Relaxed structures from a DFT study of TiBr4 adsorbed on Si-terminated C54-TiSi2(111) precovered with 17.6 Ti per nm²

They can include metastable forms and reference structures, such as a clean host or a free molecule. Learned potentials proposed many of the starting structures, and made any amorphous part.

A slab (Br4Si48Ti49, net moment 2 μB), relaxed in rev-vdW-DF2 with the first 30 atoms held:
101
Lattice="11.8869 0 0 -3.2621 11.4608 0 0 0 25" pbc="T T F"
Si 0.07 2.651 6
Si 6.014 2.651 6
Si 2.945 6.471 6
Si 8.889 6.471 6
Si -0.123 10.292 6
Si 5.82 10.292 6
Si 3.042 1.896 6.934
Si 8.986 1.896 6.934
Si -0.026 5.716 6.934
Si 5.917 5.716 6.934
Si 2.849 9.536 6.934
Si 8.792 9.536 6.934
Ti 5.072 0.384 7.256
Ti 11.016 0.384 7.256
Ti 2.004 4.204 7.256
Ti 7.947 4.204 7.256
Ti -1.065 8.024 7.256
Ti 4.879 8.024 7.256
Ti -0.968 3.448 8.19
Ti 4.975 3.448 8.19
Ti 1.907 7.269 8.19
Ti 7.85 7.269 8.19
Ti -1.162 11.089 8.19
Ti 4.782 11.089 8.19
Si 1.062 1.936 8.512
Si 7.005 1.936 8.512
Si 3.937 5.757 8.512
Si 9.88 5.757 8.512
Si 0.868 9.577 8.512
Si 6.812 9.577 8.512
Si 4.02 1.171 9.426
Si 9.97 1.175 9.427
Si 0.957 4.998 9.432
Si 6.901 4.997 9.433
Si -2.111 8.807 9.436
Si 3.822 8.808 9.439
Si 2.947 3.418 9.708
Si 8.901 3.423 9.716
Si -0.102 7.247 9.728
Si 5.829 7.245 9.729
Si 8.705 11.048 9.707
Si 2.756 11.051 9.714
Si -0.074 2.709 10.712
Si 5.867 2.705 10.722
Si 2.781 6.523 10.728
Si 8.736 6.514 10.735
Si -0.268 10.329 10.742
Si 5.671 10.339 10.74
Ti 1.964 1.203 10.993
Ti 7.908 1.205 10.987
Ti -1.087 5.036 11.02
Ti 4.835 5.03 10.995
Ti 7.721 8.844 11.02
Ti 1.791 8.853 11.056
Ti 4.922 0.359 11.848
Ti 10.891 0.379 11.831
Ti 1.872 4.197 11.85
Ti 7.808 4.192 11.854
Ti -1.2 7.994 11.864
Ti 4.72 7.992 11.871
Si 3.986 2.698 12.31
Si 9.975 2.738 12.341
Si -2.149 10.327 12.338
Si 1.002 6.568 12.437
Si 6.866 6.558 12.389
Si 3.784 10.335 12.357
Si 0.661 2.092 13.265
Si 6.602 2.068 13.254
Si 3.544 5.921 13.346
Si 9.492 5.864 13.275
Si 0.467 9.685 13.329
Si 6.441 9.681 13.265
Ti 8.739 0.673 13.537
Ti 5.658 4.474 13.54
Ti 2.766 0.644 13.583
Ti 8.543 8.272 13.64
Ti -0.235 4.505 13.654
Ti 2.655 8.324 13.837
Ti 8.536 3.55 14.315
Ti 2.6 3.567 14.286
Ti -0.532 7.385 14.343
Ti 2.377 11.233 14.318
Ti 8.311 11.215 14.297
Ti 5.413 7.396 14.444
Ti 4.637 2.191 14.906
Ti 10.584 2.192 14.933
Ti 7.55 5.963 14.944
Ti -1.564 9.834 14.946
Ti 4.58 9.991 14.927
Ti 1.618 6.071 15.073
Ti 1.463 1.392 15.668
Ti 7.381 1.397 15.679
Ti 4.405 5.087 15.745
Ti 10.273 5.203 15.706
Ti 1.086 9.1 15.833
Ti 7.137 9.124 15.794
Ti 3.726 8.138 16.676
Br 6.128 6.759 17.117
Br 2.667 5.835 17.524
Br 5.278 10.19 17.484
Br 1.84 9.213 18.236

A slab (Br4Si48Ti49, net moment 2.9 μB), relaxed in rev-vdW-DF2 with the first 30 atoms held:
101
Lattice="11.8869 0 0 -3.2621 11.4608 0 0 0 25" pbc="T T F"
Si 0.07 2.651 6
Si 6.014 2.651 6
Si 2.945 6.471 6
Si 8.889 6.471 6
Si -0.123 10.292 6
Si 5.82 10.292 6
Si 3.042 1.896 6.934
Si 8.986 1.896 6.934
Si -0.026 5.716 6.934
Si 5.917 5.716 6.934
Si 2.849 9.536 6.934
Si 8.792 9.536 6.934
Ti 5.072 0.384 7.256
Ti 11.016 0.384 7.256
Ti 2.004 4.204 7.256
Ti 7.947 4.204 7.256
Ti -1.065 8.024 7.256
Ti 4.879 8.024 7.256
Ti -0.968 3.448 8.19
Ti 4.975 3.448 8.19
Ti 1.907 7.269 8.19
Ti 7.85 7.269 8.19
Ti -1.162 11.089 8.19
Ti 4.782 11.089 8.19
Si 1.062 1.936 8.512
Si 7.005 1.936 8.512
Si 3.937 5.757 8.512
Si 9.88 5.757 8.512
Si 0.868 9.577 8.512
Si 6.812 9.577 8.512
Si 4.021 1.17 9.434
Si 9.966 1.175 9.428
Si 0.956 4.995 9.43
Si 6.893 4.995 9.427
Si -2.109 8.813 9.434
Si 3.825 8.817 9.432
Si 2.951 3.416 9.715
Si 8.895 3.418 9.71
Si -0.111 7.243 9.718
Si 5.826 7.242 9.716
Si 2.759 11.059 9.722
Si 8.706 11.056 9.716
Si -0.076 2.704 10.721
Si 5.857 2.699 10.729
Si 2.785 6.524 10.715
Si 8.742 6.527 10.73
Si -0.269 10.338 10.744
Si 5.665 10.347 10.732
Ti 1.964 1.205 11.017
Ti 7.91 1.212 11.008
Ti -1.1 5.027 11.001
Ti 4.835 5.03 10.999
Ti 1.785 8.859 11.04
Ti 7.718 8.859 11.001
Ti 10.879 0.367 11.848
Ti 7.796 4.183 11.84
Ti 4.934 0.36 11.866
Ti 1.867 4.188 11.855
Ti -1.191 8.003 11.862
Ti 4.726 8.005 11.854
Si 3.994 2.701 12.343
Si 9.961 2.723 12.343
Si 6.855 6.528 12.322
Si 0.957 6.551 12.377
Si -2.113 10.355 12.387
Si 3.83 10.353 12.393
Si 0.647 2.086 13.307
Si 6.586 2.074 13.295
Si 3.517 5.912 13.277
Si 9.499 5.886 13.263
Si 6.4 9.681 13.296
Si 0.446 9.724 13.351
Ti 8.558 8.268 13.545
Ti 2.756 0.678 13.611
Ti 8.733 0.692 13.593
Ti -0.26 4.498 13.61
Ti 5.645 4.478 13.594
Ti 2.617 8.325 13.701
Ti 2.603 3.583 14.325
Ti 8.518 3.594 14.283
Ti 5.426 7.385 14.302
Ti 2.389 11.222 14.332
Ti 8.248 11.18 14.343
Ti -0.481 7.418 14.354
Ti 10.587 2.244 14.95
Ti 7.508 5.993 14.894
Ti 4.623 2.202 14.954
Ti 1.579 6.026 14.968
Ti -1.532 9.914 15.072
Ti 4.564 9.953 15.063
Ti 7.398 1.402 15.742
Ti 4.339 5.237 15.688
Ti 10.257 5.192 15.689
Ti 7.308 8.831 15.744
Ti 1.275 9.043 15.746
Ti 1.322 1.435 15.791
Ti 7.692 11.204 16.929
Br -0.61 2.294 17.52
Br 5.018 11.219 17.547
Br -1.533 10.99 17.574
Br 7.605 8.847 18.236

A slab (Br4Si48Ti49, net moment 3 μB), relaxed in rev-vdW-DF2 with the first 30 atoms held:
101
Lattice="11.8869 0 0 -3.2621 11.4608 0 0 0 25" pbc="T T F"
Si 0.07 2.651 6
Si 6.014 2.651 6
Si 2.945 6.471 6
Si 8.889 6.471 6
Si -0.123 10.292 6
Si 5.82 10.292 6
Si 3.042 1.896 6.934
Si 8.986 1.896 6.934
Si -0.026 5.716 6.934
Si 5.917 5.716 6.934
Si 2.849 9.536 6.934
Si 8.792 9.536 6.934
Ti 5.072 0.384 7.256
Ti 11.016 0.384 7.256
Ti 2.004 4.204 7.256
Ti 7.947 4.204 7.256
Ti -1.065 8.024 7.256
Ti 4.879 8.024 7.256
Ti -0.968 3.448 8.19
Ti 4.975 3.448 8.19
Ti 1.907 7.269 8.19
Ti 7.85 7.269 8.19
Ti -1.162 11.089 8.19
Ti 4.782 11.089 8.19
Si 1.062 1.936 8.512
Si 7.005 1.936 8.512
Si 3.937 5.757 8.512
Si 9.88 5.757 8.512
Si 0.868 9.577 8.512
Si 6.812 9.577 8.512
Si 4.019 1.17 9.437
Si 9.967 1.169 9.431
Si 0.956 4.996 9.43
Si 6.892 4.998 9.422
Si -2.107 8.815 9.432
Si 3.824 8.818 9.434
Si 2.951 3.413 9.716
Si 8.899 3.414 9.704
Si -0.109 7.241 9.716
Si 5.825 7.245 9.714
Si 2.759 11.063 9.729
Si 8.71 11.059 9.72
Si -0.07 2.7 10.722
Si 5.855 2.696 10.732
Si 2.789 6.528 10.72
Si 8.748 6.529 10.716
Si -0.269 10.34 10.743
Si 5.661 10.349 10.743
Ti 1.967 1.204 11.029
Ti 7.909 1.214 11.008
Ti -1.099 5.024 11.004
Ti 4.833 5.029 10.994
Ti 1.781 8.859 11.037
Ti 7.718 8.86 11.002
Ti 7.798 4.182 11.823
Ti 4.932 0.356 11.88
Ti 10.882 0.357 11.854
Ti 1.863 4.189 11.854
Ti -1.191 8.012 11.852
Ti 4.735 8.011 11.857
Si 3.988 2.693 12.344
Si 9.968 2.711 12.33
Si 6.862 6.522 12.304
Si 0.95 6.544 12.367
Si -2.095 10.366 12.403
Si 3.814 10.35 12.404
Si 9.498 5.903 13.24
Si 0.655 2.093 13.306
Si 6.591 2.071 13.302
Si 3.513 5.929 13.273
Si 6.424 9.704 13.324
Si 0.447 9.74 13.362
Ti 8.552 8.287 13.534
Ti 8.741 0.68 13.601
Ti -0.267 4.5 13.637
Ti 5.631 4.487 13.567
Ti 2.788 0.678 13.673
Ti 2.602 8.328 13.688
Ti 8.513 3.611 14.22
Ti 2.61 3.598 14.313
Ti -0.48 7.413 14.329
Ti 5.458 7.383 14.284
Ti 2.405 11.229 14.38
Ti 8.291 11.219 14.373
Ti 7.49 5.992 14.88
Ti 4.652 2.227 14.972
Ti 10.539 2.235 14.995
Ti 1.567 6.033 14.972
Ti 4.544 9.883 15.036
Ti -1.577 9.844 15.103
Ti 7.523 1.467 15.73
Ti 4.34 5.257 15.674
Ti 10.205 5.251 15.67
Ti 1.252 9.046 15.745
Ti 1.344 1.499 15.782
Ti 7.395 8.882 15.767
Ti 7.787 11.455 16.968
Br 9.471 2.057 17.519
Br 5.649 9.941 17.48
Br -2.625 9.306 17.565
Br 1.082 1.306 18.28

A slab (Br4Si48Ti49, net moment 0.4 μB), relaxed in rev-vdW-DF2 with the first 30 atoms held:
101
Lattice="11.8869 0 0 -3.2621 11.4608 0 0 0 25" pbc="T T F"
Si 0.07 2.651 6
Si 6.014 2.651 6
Si 2.945 6.471 6
Si 8.889 6.471 6
Si -0.123 10.292 6
Si 5.82 10.292 6
Si 3.042 1.896 6.934
Si 8.986 1.896 6.934
Si -0.026 5.716 6.934
Si 5.917 5.716 6.934
Si 2.849 9.536 6.934
Si 8.792 9.536 6.934
Ti 5.072 0.384 7.256
Ti 11.016 0.384 7.256
Ti 2.004 4.204 7.256
Ti 7.947 4.204 7.256
Ti -1.065 8.024 7.256
Ti 4.879 8.024 7.256
Ti -0.968 3.448 8.19
Ti 4.975 3.448 8.19
Ti 1.907 7.269 8.19
Ti 7.85 7.269 8.19
Ti -1.162 11.089 8.19
Ti 4.782 11.089 8.19
Si 1.062 1.936 8.512
Si 7.005 1.936 8.512
Si 3.937 5.757 8.512
Si 9.88 5.757 8.512
Si 0.868 9.577 8.512
Si 6.812 9.577 8.512
Si 4.021 1.176 9.429
Si 9.967 1.174 9.432
Si 0.953 4.992 9.431
Si 6.896 4.993 9.431
Si -2.114 8.813 9.433
Si 3.83 8.815 9.432
Si 2.954 3.421 9.717
Si 8.897 3.421 9.719
Si -0.116 7.237 9.715
Si 5.829 7.239 9.716
Si 2.757 11.057 9.71
Si 8.701 11.056 9.719
Si -0.085 2.703 10.724
Si 5.863 2.704 10.724
Si 2.795 6.522 10.732
Si 8.742 6.522 10.736
Si -0.278 10.342 10.736
Si 5.674 10.352 10.731
Ti 1.96 1.208 11.006
Ti 7.909 1.214 11
Ti -1.1 5.026 11.011
Ti 4.844 5.031 11.009
Ti 1.77 8.85 11.005
Ti 7.719 8.853 11.017
Ti 4.934 0.373 11.845
Ti 10.886 0.366 11.864
Ti 1.863 4.176 11.858
Ti 7.804 4.179 11.86
Ti -1.196 8.003 11.859
Ti 4.741 8.011 11.857
Si 4.007 2.715 12.344
Si 6.875 6.53 12.35
Si 3.803 10.351 12.339
Si 9.965 2.724 12.372
Si 0.928 6.521 12.352
Si -2.123 10.339 12.376
Si 0.642 2.098 13.323
Si 6.598 2.079 13.306
Si 3.532 5.903 13.275
Si 9.488 5.903 13.283
Si 0.442 9.734 13.298
Si 6.405 9.723 13.311
Ti 2.757 0.691 13.565
Ti 8.72 0.68 13.569
Ti -0.272 4.499 13.634
Ti 5.663 4.483 13.621
Ti 2.569 8.299 13.593
Ti 8.539 8.295 13.601
Ti 2.608 3.585 14.327
Ti 8.522 3.588 14.339
Ti -0.478 7.419 14.337
Ti 5.434 7.397 14.312
Ti 2.362 11.211 14.293
Ti 8.332 11.195 14.382
Ti 4.64 2.197 14.95
Ti 7.519 6.032 14.94
Ti 4.419 9.874 14.948
Ti 10.599 2.221 14.992
Ti 1.583 6.038 14.956
Ti -1.47 9.903 15.031
Ti 7.447 1.263 15.726
Ti 4.333 5.238 15.693
Ti 10.266 5.235 15.702
Ti 1.286 9.058 15.712
Ti 1.41 1.438 15.793
Ti 7.111 9.035 15.81
Ti 8.179 11.097 17.064
Br 5.386 10.844 17.356
Br -1.088 11.005 17.532
Br -0.502 2.211 17.566
Br 8.148 8.676 18.122
